Relaxed structures from a DFT study of these cases, among others:
- the reaction Al(OCH3)* + F* + CH3OH(g) → Al(OCH3)2* + HF(g) at a top Al atom (originally bonded to 3 F and 3 O) on fluorinated α-Al2O3(0001), with 10.2 F per nm²
- the reaction Al(OCH3)2* + F* → Al vacancy + AlF(OCH3)2(g) at a top Al atom (originally bonded to 3 F and 3 O) on fluorinated α-Al2O3(0001), with 10.2 F per nm²
- the reaction Al* + 3 F* → Al vacancy + AlF3(g) at a top Al atom (originally bonded to 3 F and 3 O) on fluorinated α-Al2O3(0001), with 10.2 F per nm²
- the reaction Al* + 3 F* + 2 CH3OH(g) → Al vacancy + AlF(OCH3)2(g) + 2 HF(g) at a top Al atom (originally bonded to 3 F and 3 O) on fluorinated α-Al2O3(0001), with 10.2 F per nm²
- gaseous AlF(OCH3)2
- the reaction Al(OCH3)* + F* + Si(CH3)3(OCH3)(g) → Al(OCH3)2* + SiF(CH3)3(g) at a top Al atom (originally bonded to 3 F and 3 O) on fluorinated α-Al2O3(0001), with 10.2 F per nm²
- the reaction Al* + 3 F* + 2 Si(CH3)3(OCH3)(g) → Al vacancy + AlF(OCH3)2(g) + 2 SiF(CH3)3(g) at a top Al atom (originally bonded to 3 F and 3 O) on fluorinated α-Al2O3(0001), with 10.2 F per nm²
- a top Al atom (originally bonded to 3 F and 3 O) carrying 1 OCH3 (the surface has 1 F fewer) on fluorinated α-Al2O3(0001), with 10.2 F per nm²

They can include metastable forms and reference structures, such as a clean host or a free molecule. Learned potentials proposed many of the starting structures, and made any amorphous part.

A slab (Al56C2F26H6O72), relaxed in r2SCAN+rVV10 with the first 42 atoms held:
162
Lattice="12.5758 0 0 -6.2879 10.891 0 0 0 30" pbc="T T F"
F 8.126 1.446 6.001
F 3.639 3.002 6.001
F -0.848 4.56 6
F 7.23 6.113 6.001
F 2.74 7.672 6
F -1.755 9.225 6
F 6.331 10.783 6
Al 0.031 0.167 7.603
Al 8.114 1.724 7.604
Al 3.624 3.28 7.603
Al -0.867 4.836 7.604
Al 7.217 6.391 7.604
Al 2.726 7.947 7.604
Al -1.766 9.503 7.603
F 8.436 0.029 8.319
F 3.944 1.584 8.319
F -0.547 3.14 8.318
F 7.538 4.697 8.318
F 3.046 6.253 8.318
F -1.445 7.808 8.318
F 6.639 9.364 8.318
O 11.106 0.622 8.385
O 1.325 1.072 8.357
O 6.614 2.178 8.385
O 9.409 2.628 8.357
O 2.123 3.734 8.385
O 4.918 4.184 8.357
O -2.368 5.29 8.385
O 0.427 5.74 8.357
O 5.716 6.846 8.385
O -4.065 7.295 8.357
O 1.225 8.402 8.385
O 4.02 8.852 8.357
O -3.267 9.957 8.384
O -0.472 10.407 8.357
Al 5.508 1.033 9.221
Al 1.017 2.589 9.221
Al 9.102 4.145 9.221
Al 4.61 5.701 9.221
Al 0.118 7.257 9.221
Al -4.372 8.813 9.221
Al 3.712 10.369 9.221
Al 2.663 0.472 9.543
Al 10.749 2.027 9.54
Al 6.25 3.578 9.548
Al 1.767 5.136 9.545
Al -2.728 6.693 9.54
Al 5.358 8.25 9.539
Al 0.866 9.806 9.54
O 4.287 0.115 10.467
O 6.812 0.529 10.488
O 9.612 0.903 10.464
O -0.201 1.668 10.467
O 2.325 2.081 10.499
O 5.115 2.457 10.479
O 7.88 3.221 10.47
O 10.406 3.636 10.488
O 0.631 4.011 10.47
O 3.394 4.773 10.479
O 5.913 5.19 10.491
O 8.71 5.566 10.468
O -1.101 6.33 10.467
O 1.424 6.748 10.485
O 4.222 7.123 10.461
O 6.983 7.89 10.465
O -3.068 8.302 10.482
O -0.273 8.678 10.462
O 2.492 9.448 10.46
O 5.017 9.863 10.485
O -4.765 10.236 10.462
Al 0.016 0.013 11.292
Al 8.101 1.565 11.293
Al 3.606 3.122 11.335
Al -0.884 4.674 11.292
Al 7.198 6.232 11.291
Al 2.713 7.79 11.283
Al -1.785 9.348 11.286
Al 5.378 1.034 11.829
Al 0.894 2.589 11.826
Al 8.959 4.143 11.824
Al 4.481 5.692 11.823
Al -0.016 7.251 11.814
Al -4.51 8.809 11.814
Al 3.582 10.37 11.812
O 8.361 0.145 12.634
O 11.152 0.519 12.626
O 6.654 2.08 12.644
O 2.184 3.616 12.648
O -2.323 5.178 12.63
O 0.205 5.594 12.646
O 2.967 6.366 12.642
O 5.763 6.745 12.618
O 8.287 7.151 12.642
O -1.528 7.911 12.645
O 1.269 8.296 12.614
O 3.793 8.715 12.635
O 6.556 9.478 12.645
O -3.227 9.844 12.609
O -0.698 10.257 12.635
O 1.1 0.929 12.651
O 3.888 1.702 12.691
O 9.185 2.49 12.654
O -0.625 3.25 12.655
O 4.702 4.043 12.683
O 7.452 4.805 12.663
Al 2.725 0.571 13.578
Al 10.807 2.128 13.576
Al 6.308 3.68 13.626
Al 1.839 5.232 13.568
Al -2.662 6.788 13.572
Al 5.417 8.357 13.568
Al 0.934 9.908 13.553
Al 12.455 0.009 13.887
Al 7.958 1.567 13.886
Al -1.009 4.677 13.886
Al 7.073 6.244 13.875
Al 2.567 7.79 13.868
Al -1.927 9.327 13.871
Al 3.519 3.097 13.977
O 6.872 0.405 14.694
O 2.334 1.97 14.74
O 10.46 3.538 14.742
O 5.961 5.132 14.738
O 1.467 6.649 14.72
O -3.03 8.188 14.723
O 2.266 9.298 14.747
O 5.054 9.762 14.727
O -2.259 10.831 14.726
F 9.527 1.017 14.801
O -0.442 1.519 14.769
O 7.67 3.083 14.775
F 0.544 4.128 14.811
O 3.164 4.666 14.764
F 8.637 5.686 14.807
O -1.322 6.189 14.761
F 4.145 7.272 14.763
O 6.76 7.756 14.751
F -0.358 8.789 14.797
F -4.857 10.345 14.809
O 4.995 2.56 15.126
Al 5.362 0.738 15.531
Al 0.845 2.434 15.511
Al 8.961 3.999 15.507
Al 4.451 5.608 15.493
Al -0.03 7.107 15.503
Al -4.522 8.657 15.509
Al 3.551 10.211 15.499
C 4.966 3.139 16.503
H 5.807 3.815 16.622
H 4 3.61 16.679
F 0.891 2.726 17.117
F 8.862 4.243 17.118
F 4.412 6.02 17.077
F -0.024 7.356 17.115
F -4.539 8.894 17.12
F 3.511 10.475 17.108
O 5.424 0.337 17.162
H 5.059 2.329 17.227
H 0.849 10.097 17.526
C 0.183 10.81 18.02
H 7.071 0.771 18.358
H -0.25 10.32 18.892

A slab (Al56C2F26H6O72), relaxed in r2SCAN+rVV10 with the first 42 atoms held:
162
Lattice="12.5758 0 0 -6.2879 10.891 0 0 0 30" pbc="T T F"
F 8.126 1.446 6.001
F 3.639 3.002 6.001
F -0.848 4.56 6
F 7.23 6.113 6.001
F 2.74 7.672 6
F -1.755 9.225 6
F 6.331 10.783 6
Al 0.031 0.167 7.603
Al 8.114 1.724 7.604
Al 3.624 3.28 7.603
Al -0.867 4.836 7.604
Al 7.217 6.391 7.604
Al 2.726 7.947 7.604
Al -1.766 9.503 7.603
F 8.436 0.029 8.319
F 3.944 1.584 8.319
F -0.547 3.14 8.318
F 7.538 4.697 8.318
F 3.046 6.253 8.318
F -1.445 7.808 8.318
F 6.639 9.364 8.318
O 11.106 0.622 8.385
O 1.325 1.072 8.357
O 6.614 2.178 8.385
O 9.409 2.628 8.357
O 2.123 3.734 8.385
O 4.918 4.184 8.357
O -2.368 5.29 8.385
O 0.427 5.74 8.357
O 5.716 6.846 8.385
O -4.065 7.295 8.357
O 1.225 8.402 8.385
O 4.02 8.852 8.357
O -3.267 9.957 8.384
O -0.472 10.407 8.357
Al 5.508 1.033 9.221
Al 1.017 2.589 9.221
Al 9.102 4.145 9.221
Al 4.61 5.701 9.221
Al 0.118 7.257 9.221
Al -4.372 8.813 9.221
Al 3.712 10.369 9.221
Al 2.663 0.472 9.543
Al 10.749 2.027 9.54
Al 6.25 3.578 9.549
Al 1.767 5.136 9.545
Al -2.728 6.693 9.541
Al 5.358 8.25 9.539
Al 0.865 9.806 9.541
O 4.287 0.115 10.467
O 6.813 0.529 10.488
O 9.612 0.903 10.464
O -0.201 1.669 10.466
O 2.325 2.081 10.499
O 5.115 2.457 10.479
O 7.88 3.221 10.471
O 10.406 3.636 10.487
O 0.63 4.011 10.47
O 3.394 4.773 10.479
O 5.913 5.19 10.491
O 8.71 5.566 10.468
O -1.101 6.331 10.467
O 1.424 6.748 10.485
O 4.222 7.122 10.461
O 6.984 7.889 10.465
O -3.068 8.302 10.482
O -0.273 8.678 10.462
O 2.492 9.447 10.46
O 5.017 9.863 10.485
O -4.765 10.235 10.462
Al 0.016 0.014 11.291
Al 8.101 1.565 11.294
Al 3.606 3.121 11.336
Al -0.885 4.674 11.292
Al 7.198 6.232 11.292
Al 2.713 7.79 11.283
Al -1.785 9.348 11.287
Al 5.378 1.034 11.829
Al 0.894 2.589 11.826
Al 8.959 4.143 11.824
Al 4.481 5.692 11.823
Al -0.016 7.251 11.814
Al -4.51 8.809 11.813
Al 3.581 10.37 11.812
O 8.361 0.145 12.635
O 11.152 0.52 12.625
O 1.1 0.929 12.65
O 6.654 2.079 12.645
O 2.184 3.617 12.648
O -2.323 5.179 12.63
O 0.205 5.594 12.645
O 2.967 6.366 12.641
O 5.763 6.745 12.618
O 8.288 7.151 12.642
O -1.528 7.911 12.645
O 1.268 8.296 12.615
O 3.793 8.715 12.634
O 6.556 9.478 12.644
O -3.227 9.844 12.608
O -0.697 10.257 12.635
O 3.887 1.702 12.69
O 9.184 2.49 12.653
O -0.625 3.25 12.654
O 4.702 4.043 12.683
O 7.453 4.805 12.664
Al 2.725 0.571 13.578
Al 10.807 2.128 13.575
Al 6.309 3.68 13.626
Al 1.839 5.232 13.567
Al -2.662 6.788 13.574
Al 5.417 8.356 13.567
Al 0.933 9.908 13.554
Al 12.455 0.009 13.885
Al 7.957 1.566 13.888
Al -1.01 4.676 13.885
Al 7.074 6.243 13.875
Al 2.567 7.789 13.869
Al -1.927 9.328 13.872
Al 3.519 3.096 13.978
O 6.871 0.404 14.697
O 2.332 1.97 14.739
O 10.46 3.537 14.74
O 5.961 5.131 14.738
O 1.467 6.649 14.72
O 6.76 7.756 14.75
O -3.031 8.19 14.726
O 2.267 9.298 14.747
O 5.056 9.762 14.726
O -2.258 10.832 14.724
F 9.527 1.016 14.801
O -0.443 1.518 14.768
O 7.67 3.083 14.774
F 0.543 4.129 14.81
O 3.164 4.666 14.764
F 8.637 5.684 14.81
O -1.323 6.189 14.761
F 4.145 7.272 14.761
F -0.359 8.788 14.8
F -4.856 10.346 14.807
O 4.991 2.559 15.131
Al 5.362 0.739 15.536
Al 0.844 2.434 15.511
Al 8.963 3.996 15.509
Al 4.451 5.607 15.494
Al -0.03 7.104 15.503
Al -4.525 8.66 15.507
Al 3.553 10.21 15.497
C 4.956 3.142 16.507
H 5.792 3.824 16.625
H 3.986 3.604 16.681
F 0.889 2.728 17.116
F 8.873 4.224 17.123
F 4.411 6.025 17.076
F -0.027 7.343 17.117
F -4.553 8.901 17.118
F 3.517 10.475 17.107
O 5.414 0.354 17.168
H 5.059 2.336 17.234
H 0.941 10.273 17.514
C 0.065 10.655 18.047
H -0.406 9.822 18.572
H 6.695 0.497 18.782

A slab (Al56C2F26H6O72), relaxed in r2SCAN+rVV10 with the first 42 atoms held:
162
Lattice="12.5758 0 0 -6.2879 10.891 0 0 0 30" pbc="T T F"
F 8.126 1.446 6.001
F 3.639 3.002 6.001
F -0.848 4.56 6
F 7.23 6.113 6.001
F 2.74 7.672 6
F -1.755 9.225 6
F 6.331 10.783 6
Al 0.031 0.167 7.603
Al 8.114 1.724 7.604
Al 3.624 3.28 7.603
Al -0.867 4.836 7.604
Al 7.217 6.391 7.604
Al 2.726 7.947 7.604
Al -1.766 9.503 7.603
F 8.436 0.029 8.319
F 3.944 1.584 8.319
F -0.547 3.14 8.318
F 7.538 4.697 8.318
F 3.046 6.253 8.318
F -1.445 7.808 8.318
F 6.639 9.364 8.318
O 11.106 0.622 8.385
O 1.325 1.072 8.357
O 6.614 2.178 8.385
O 9.409 2.628 8.357
O 2.123 3.734 8.385
O 4.918 4.184 8.357
O -2.368 5.29 8.385
O 0.427 5.74 8.357
O 5.716 6.846 8.385
O -4.065 7.295 8.357
O 1.225 8.402 8.385
O 4.02 8.852 8.357
O -3.267 9.957 8.384
O -0.472 10.407 8.357
Al 5.508 1.033 9.221
Al 1.017 2.589 9.221
Al 9.102 4.145 9.221
Al 4.61 5.701 9.221
Al 0.118 7.257 9.221
Al -4.372 8.813 9.221
Al 3.712 10.369 9.221
Al 2.663 0.472 9.544
Al 10.748 2.027 9.539
Al 6.251 3.578 9.549
Al 1.767 5.136 9.545
Al -2.728 6.692 9.542
Al 5.358 8.25 9.54
Al 0.865 9.806 9.541
O 4.287 0.115 10.467
O 6.812 0.53 10.488
O 9.612 0.902 10.462
O -0.2 1.668 10.466
O 2.325 2.082 10.499
O 5.114 2.457 10.479
O 7.881 3.221 10.47
O 10.406 3.637 10.487
O 0.631 4.011 10.469
O 3.394 4.773 10.479
O 5.914 5.191 10.491
O 8.709 5.566 10.468
O -1.101 6.33 10.466
O 1.424 6.749 10.484
O 4.221 7.122 10.46
O 6.984 7.889 10.465
O -3.068 8.303 10.482
O -0.274 8.678 10.462
O 2.492 9.447 10.459
O 5.018 9.863 10.484
O -4.765 10.235 10.462
Al 0.015 0.013 11.291
Al 8.102 1.566 11.293
Al 3.606 3.122 11.336
Al -0.884 4.673 11.291
Al 7.197 6.232 11.293
Al 2.713 7.79 11.283
Al -1.785 9.348 11.287
Al 5.378 1.035 11.83
Al 0.895 2.589 11.826
Al 8.958 4.144 11.824
Al 4.481 5.691 11.824
Al -0.016 7.252 11.814
Al -4.51 8.809 11.814
Al 3.581 10.369 11.811
O 8.361 0.145 12.633
O 11.153 0.519 12.622
O 6.654 2.081 12.645
O 2.184 3.617 12.648
O -2.323 5.179 12.629
O 0.205 5.595 12.644
O 2.966 6.366 12.641
O 5.763 6.745 12.618
O 8.288 7.15 12.643
O -1.528 7.912 12.644
O 1.269 8.297 12.614
O 3.793 8.715 12.633
O 6.556 9.478 12.644
O -3.226 9.845 12.61
O -0.698 10.258 12.635
O 1.101 0.929 12.65
O 3.887 1.702 12.693
O 9.185 2.49 12.652
O -0.624 3.25 12.651
O 4.702 4.043 12.684
O 7.452 4.804 12.665
Al 2.723 0.571 13.58
Al 10.809 2.127 13.572
Al 6.307 3.68 13.629
Al 1.838 5.232 13.568
Al -2.662 6.788 13.573
Al 5.417 8.356 13.568
Al 0.934 9.909 13.554
Al 12.455 0.008 13.885
Al 7.959 1.568 13.886
Al -1.008 4.677 13.883
Al 7.073 6.242 13.877
Al 2.567 7.791 13.868
Al -1.928 9.328 13.873
Al 3.517 3.097 13.978
O 6.872 0.406 14.694
O 2.331 1.972 14.744
O 10.464 3.536 14.736
O 5.96 5.132 14.74
O 1.466 6.65 14.719
O -3.03 8.188 14.724
O 2.267 9.298 14.748
O 5.054 9.761 14.725
O -2.259 10.831 14.728
F 9.527 1.017 14.798
O -0.444 1.517 14.765
O 7.672 3.083 14.777
F 0.544 4.129 14.808
O 3.163 4.667 14.764
F 8.637 5.682 14.813
O -1.322 6.189 14.76
F 4.145 7.272 14.76
O 6.76 7.756 14.75
F -0.358 8.789 14.796
F -4.856 10.345 14.808
O 4.995 2.561 15.126
Al 5.363 0.737 15.531
Al 0.839 2.433 15.511
Al 8.969 3.995 15.508
Al 4.449 5.61 15.493
Al -0.031 7.107 15.503
Al -4.523 8.657 15.509
Al 3.552 10.212 15.499
C 4.966 3.141 16.502
H 5.81 3.812 16.625
H 4.002 3.616 16.676
F 0.853 2.723 17.118
F 8.902 4.218 17.124
F 4.402 6.029 17.075
F -0.025 7.352 17.115
F -4.548 8.895 17.12
F 3.521 10.484 17.108
O 5.423 0.33 17.161
H 5.051 2.329 17.226
H 0.778 10.048 17.666
C 6.49 0.01 18.037
H 7.174 0.856 18.168
H -0.209 10.634 19.011

A slab (Al56C2F26H6O72), relaxed in r2SCAN+rVV10 with the first 42 atoms held:
162
Lattice="12.5758 0 0 -6.2879 10.891 0 0 0 30" pbc="T T F"
F 8.126 1.446 6.001
F 3.639 3.002 6.001
F -0.848 4.56 6
F 7.23 6.113 6.001
F 2.74 7.672 6
F -1.755 9.225 6
F 6.331 10.783 6
Al 0.031 0.167 7.603
Al 8.114 1.724 7.604
Al 3.624 3.28 7.603
Al -0.867 4.836 7.604
Al 7.217 6.391 7.604
Al 2.726 7.947 7.604
Al -1.766 9.503 7.603
F 8.436 0.029 8.319
F 3.944 1.584 8.319
F -0.547 3.14 8.318
F 7.538 4.697 8.318
F 3.046 6.253 8.318
F -1.445 7.808 8.318
F 6.639 9.364 8.318
O 11.106 0.622 8.385
O 1.325 1.072 8.357
O 6.614 2.178 8.385
O 9.409 2.628 8.357
O 2.123 3.734 8.385
O 4.918 4.184 8.357
O -2.368 5.29 8.385
O 0.427 5.74 8.357
O 5.716 6.846 8.385
O -4.065 7.295 8.357
O 1.225 8.402 8.385
O 4.02 8.852 8.357
O -3.267 9.957 8.384
O -0.472 10.407 8.357
Al 5.508 1.033 9.221
Al 1.017 2.589 9.221
Al 9.102 4.145 9.221
Al 4.61 5.701 9.221
Al 0.118 7.257 9.221
Al -4.372 8.813 9.221
Al 3.712 10.369 9.221
Al 2.671 0.474 9.545
Al 10.746 2.028 9.534
Al 1.767 5.135 9.544
Al -2.729 6.694 9.54
Al 5.363 8.249 9.533
Al 0.865 9.809 9.544
Al 6.25 3.58 9.552
O 4.3 0.114 10.479
O 6.813 0.521 10.494
O 9.608 0.903 10.464
O -0.203 1.675 10.459
O 2.326 2.09 10.491
O 5.12 2.452 10.492
O 7.874 3.225 10.463
O 10.411 3.64 10.483
O 0.625 4.016 10.479
O 3.384 4.777 10.469
O 5.915 5.197 10.478
O 8.714 5.568 10.471
O -1.101 6.334 10.475
O 1.42 6.75 10.496
O 4.224 7.123 10.46
O 6.993 7.889 10.45
O -3.056 8.305 10.479
O -0.266 8.684 10.481
O 2.493 9.439 10.466
O 5.016 9.858 10.469
O -4.749 10.243 10.46
Al 0.02 0.009 11.279
Al 8.083 1.569 11.297
Al 3.606 3.123 11.329
Al -0.895 4.681 11.297
Al 7.193 6.24 11.299
Al 2.722 7.781 11.289
Al -1.784 9.351 11.296
Al 0.895 2.596 11.81
Al 8.934 4.175 11.817
Al 4.492 5.687 11.812
Al -0.007 7.247 11.825
Al -4.476 8.811 11.811
Al 3.592 10.351 11.79
Al 5.363 1.048 11.878
O 8.389 0.143 12.643
O 11.188 0.482 12.577
O 1.085 0.975 12.645
O 9.183 2.529 12.607
O 4.688 4.053 12.633
O 2.981 6.37 12.645
O 5.773 6.736 12.608
O 8.308 7.16 12.624
O 1.286 8.296 12.642
O 3.801 8.705 12.643
O 6.569 9.465 12.575
O -3.169 9.845 12.606
O 3.837 1.667 12.71
O 6.691 2.048 12.68
O -0.637 3.233 12.685
O 2.168 3.614 12.66
O 7.431 4.802 12.652
O -2.312 5.155 12.651
O 0.21 5.582 12.663
O -1.499 7.908 12.671
O -0.666 10.283 12.718
Al 10.747 2.046 13.411
Al 5.47 8.336 13.527
Al 0.975 9.904 13.532
Al 1.862 5.241 13.558
Al -2.676 6.795 13.618
Al 2.636 0.526 13.662
Al 6.29 3.666 13.675
Al 8.056 1.629 13.923
Al 3.545 3.101 13.939
Al -1.026 4.661 13.9
Al 7.105 6.236 13.892
Al 2.613 7.789 13.895
Al -1.883 9.335 13.881
Al 6.281 10.832 13.881
F 7.015 0.396 14.716
O 9.638 1.135 14.745
F 8.704 5.697 14.676
O 1.484 6.657 14.725
O 6.792 7.769 14.715
O -2.985 8.229 14.75
O 5.093 9.721 14.665
O -4.788 10.434 14.739
F -2.232 10.827 14.74
O -0.481 1.505 14.761
O 2.397 2.019 14.842
F 5.085 2.746 14.752
O 7.701 3.124 14.808
O 3.163 4.653 14.765
O 5.984 5.147 14.759
O -1.301 6.177 14.78
F 4.143 7.239 14.826
F -0.323 8.83 14.849
O 2.296 9.316 14.796
O 10.512 3.508 14.903
F 0.562 4.119 14.858
Al 3.617 10.335 15.311
Al 0.859 2.436 15.444
Al -4.533 8.812 15.425
Al 4.469 5.549 15.506
Al -0.018 7.12 15.485
Al 8.901 4.003 15.742
Al 10.788 1.923 16.086
O 10.508 0.228 16.827
O -0.179 2.539 16.912
F 9.498 2.703 16.969
F 8.617 5.026 17.012
F 4.354 5.772 17.128
F 0.023 7.234 17.122
F -4.608 8.92 17.077
H 6.014 10.221 17.444
H -0.599 4.457 17.637
C 5.029 10.472 17.839
C -0.14 3.527 17.976
H 4.529 9.56 18.162
H 0.895 3.708 18.261
H 11.412 0.252 18.69
H -0.691 3.139 18.83

A slab (Al56C2F26H6O72), relaxed in r2SCAN+rVV10 with the first 42 atoms held:
162
Lattice="12.5758 0 0 -6.2879 10.891 0 0 0 30" pbc="T T F"
F 8.126 1.446 6.001
F 3.639 3.002 6.001
F -0.848 4.56 6
F 7.23 6.113 6.001
F 2.74 7.672 6
F -1.755 9.225 6
F 6.331 10.783 6
Al 0.031 0.167 7.603
Al 8.114 1.724 7.604
Al 3.624 3.28 7.603
Al -0.867 4.836 7.604
Al 7.217 6.391 7.604
Al 2.726 7.947 7.604
Al -1.766 9.503 7.603
F 8.436 0.029 8.319
F 3.944 1.584 8.319
F -0.547 3.14 8.318
F 7.538 4.697 8.318
F 3.046 6.253 8.318
F -1.445 7.808 8.318
F 6.639 9.364 8.318
O 11.106 0.622 8.385
O 1.325 1.072 8.357
O 6.614 2.178 8.385
O 9.409 2.628 8.357
O 2.123 3.734 8.385
O 4.918 4.184 8.357
O -2.368 5.29 8.385
O 0.427 5.74 8.357
O 5.716 6.846 8.385
O -4.065 7.295 8.357
O 1.225 8.402 8.385
O 4.02 8.852 8.357
O -3.267 9.957 8.384
O -0.472 10.407 8.357
Al 5.508 1.033 9.221
Al 1.017 2.589 9.221
Al 9.102 4.145 9.221
Al 4.61 5.701 9.221
Al 0.118 7.257 9.221
Al -4.372 8.813 9.221
Al 3.712 10.369 9.221
Al 2.668 0.476 9.544
Al 10.75 2.03 9.534
Al 1.77 5.135 9.545
Al -2.728 6.693 9.54
Al 5.359 8.246 9.539
Al 0.868 9.808 9.539
Al 6.245 3.58 9.551
O 4.296 0.108 10.476
O 6.815 0.519 10.487
O 9.609 0.904 10.462
O -0.205 1.673 10.451
O 2.325 2.086 10.49
O 5.117 2.451 10.485
O 7.875 3.232 10.462
O 10.409 3.65 10.484
O 0.632 4.015 10.469
O 3.386 4.781 10.466
O 5.919 5.193 10.481
O 8.713 5.572 10.481
O -1.109 6.337 10.469
O 1.422 6.756 10.488
O 4.223 7.123 10.468
O 6.994 7.881 10.469
O -3.063 8.302 10.492
O -0.267 8.687 10.476
O 2.496 9.438 10.467
O 5.02 9.856 10.473
O -4.752 10.233 10.459
Al 0.025 0.016 11.265
Al 8.082 1.574 11.28
Al 3.601 3.126 11.344
Al -0.876 4.68 11.291
Al 7.185 6.226 11.305
Al 2.717 7.775 11.301
Al -1.783 9.354 11.291
Al 0.906 2.6 11.828
Al 8.952 4.175 11.814
Al 4.462 5.687 11.827
Al 0.002 7.255 11.811
Al -4.484 8.799 11.816
Al 3.586 10.348 11.789
Al 5.36 1.051 11.862
O 8.381 0.14 12.638
O 11.18 0.482 12.58
O 1.074 0.947 12.623
O 9.19 2.526 12.602
O -0.628 3.235 12.642
O 4.694 4.057 12.628
O 0.198 5.614 12.624
O 5.77 6.727 12.618
O 1.284 8.306 12.637
O 3.8 8.704 12.644
O 6.57 9.453 12.606
O -3.195 9.848 12.621
O 3.843 1.669 12.686
O 6.688 2.045 12.651
O 2.186 3.615 12.651
O 7.458 4.801 12.695
O -2.33 5.158 12.694
O 2.957 6.364 12.668
O 8.316 7.135 12.669
O -1.497 7.93 12.654
O -0.678 10.289 12.711
Al 10.783 2.062 13.42
Al 5.445 8.325 13.547
Al 0.964 9.896 13.536
Al 2.643 0.551 13.607
Al 6.246 3.652 13.646
Al -2.627 6.818 13.579
Al 1.815 5.209 13.652
Al 8.051 1.595 13.877
Al -0.923 4.675 13.893
Al 7.081 6.232 13.901
Al 2.605 7.795 13.902
Al -1.885 9.347 13.882
Al 6.225 10.826 13.853
Al 3.488 3.089 13.977
F 6.997 0.398 14.704
O 9.626 1.174 14.75
F 5.067 2.732 14.735
F 0.588 4.287 14.735
O 6.79 7.772 14.72
O -3.007 8.234 14.732
O 5.068 9.712 14.686
F -2.259 10.817 14.741
O -0.45 1.42 14.836
O 2.39 1.962 14.797
O 7.65 3.082 14.77
O -2.003 3.474 14.793
O 3.184 4.659 14.782
O 5.988 5.132 14.772
O -1.327 6.194 14.774
O 1.479 6.704 14.753
F 4.153 7.242 14.823
F -0.332 8.84 14.828
O 2.302 9.344 14.791
O -4.848 10.515 14.842
F 8.64 5.611 15.012
Al 3.608 10.381 15.33
Al 8.975 3.925 15.436
Al -4.544 8.814 15.441
Al 4.472 5.549 15.518
Al -0.032 7.118 15.506
Al 1.115 1.42 15.852
Al 10.834 2.013 16.099
O 10.431 0.327 16.862
F -0.275 2.494 16.931
O 9.502 3.095 16.925
F 4.478 5.809 17.139
F -0.062 7.349 17.127
F -4.609 8.719 17.087
F 1.564 0.818 17.322
H 5.635 9.903 17.538
H 7.655 2.961 17.881
C 4.886 10.586 17.943
C 8.708 2.776 18.09
H 8.844 1.723 18.333
H 11.684 0.465 18.517
H 4.185 10.044 18.576
H 9.039 3.396 18.92
